Relaxed surfaces of Ca2Hf3O8 (C2/m)

Miller indices refer to the conventional cell with roughly a = 11.2 Å, b = 6.5 Å, c = 5.5 Å, beta = 111.0°. A slab's termination, or an adsorbate's site, needn't be the most stable one. Unless it was free, the lattice is the bulk crystal's, which may come from another functional.

A (100) slab (4 Ca, 6 Hf and 16 O atoms), relaxed in r2SCAN:
26
Lattice="5.3795 0 0 0 6.4496 0 0 0 24.9445" pbc="T T F"
Ca 0.621 0 7.936
O 2.694 0 8.607
O 5.127 1.768 8.748
O 5.127 4.682 8.748
O 2.451 3.225 8.797
Hf 3.378 1.556 9.793
Hf 3.378 4.894 9.793
Hf 0.691 3.225 9.859
O 4.115 0 10.893
O 4.227 3.225 10.893
O 1.693 1.784 10.995
O 1.693 4.666 10.995
Ca 0.723 0 12.168
Ca 2.634 3.225 12.776
O 1.664 1.441 13.95
O 1.664 5.008 13.95
O 4.51 0 14.052
O 4.621 3.225 14.052
Hf 2.666 0 15.086
Hf 5.358 1.669 15.151
Hf 5.358 4.78 15.151
O 0.906 0 16.148
O 3.61 1.457 16.196
O 3.61 4.993 16.196
O 0.663 3.225 16.338
Ca 2.736 3.225 17.009

A (31-1) slab (8 Ca, 12 Hf and 32 O atoms), relaxed in r2SCAN:
52
Lattice="7.0348 0 0 -0.3894 8.3896 0 0 0 26.6627" pbc="T T F"
O 6.119 2.032 7.524
O 3.07 2.691 7.696
Hf 4.822 3.489 8.033
O 6.394 4.966 7.979
O 3.765 5.287 8.45
Ca 1.563 4.224 8.585
Ca 2.677 0.816 8.819
Hf 5.324 6.441 8.817
O 0.057 7.798 8.986
O 4.366 8.249 9.178
Hf 6.344 1.212 9.269
O 1.053 2.232 9.786
O 5.109 2.777 9.867
O 1.567 5.482 10.594
O 5.643 6.145 10.73
Hf 0.48 7.137 11
O 2.377 0.133 11.123
O 6.683 0.499 11.427
Hf 1.236 1.79 11.8
Ca 5.119 4.099 11.797
Ca 4.134 7.827 11.791
O 2.939 3.007 12.129
O 0.238 3.474 12.457
Hf 1.807 4.842 12.501
O 3.619 5.785 12.838
O 0.663 6.466 12.919
O 4.471 0.671 13.743
O 1.515 1.352 13.824
Hf 3.327 2.295 14.162
O 4.897 3.663 14.206
O 2.195 4.13 14.533
Ca 0.016 3.039 14.866
Hf 3.898 5.347 14.863
Ca 0.611 7.7 14.871
O 5.486 6.638 15.236
O 2.757 7.005 15.54
Hf 4.654 0 15.663
O 6.526 0.993 15.933
O 3.567 1.655 16.069
O 0.025 4.361 16.795
O 4.082 4.905 16.876
Hf 5.825 5.925 17.394
O 0.379 7.278 17.485
O 4.688 7.729 17.676
Hf 6.845 0.697 17.846
Ca 2.457 6.321 17.843
Ca 3.571 2.913 18.077
O 1.37 1.851 18.213
Hf 0.312 3.648 18.629
O 5.775 2.171 18.683
O 2.064 4.447 18.966
O 6.05 5.105 19.139
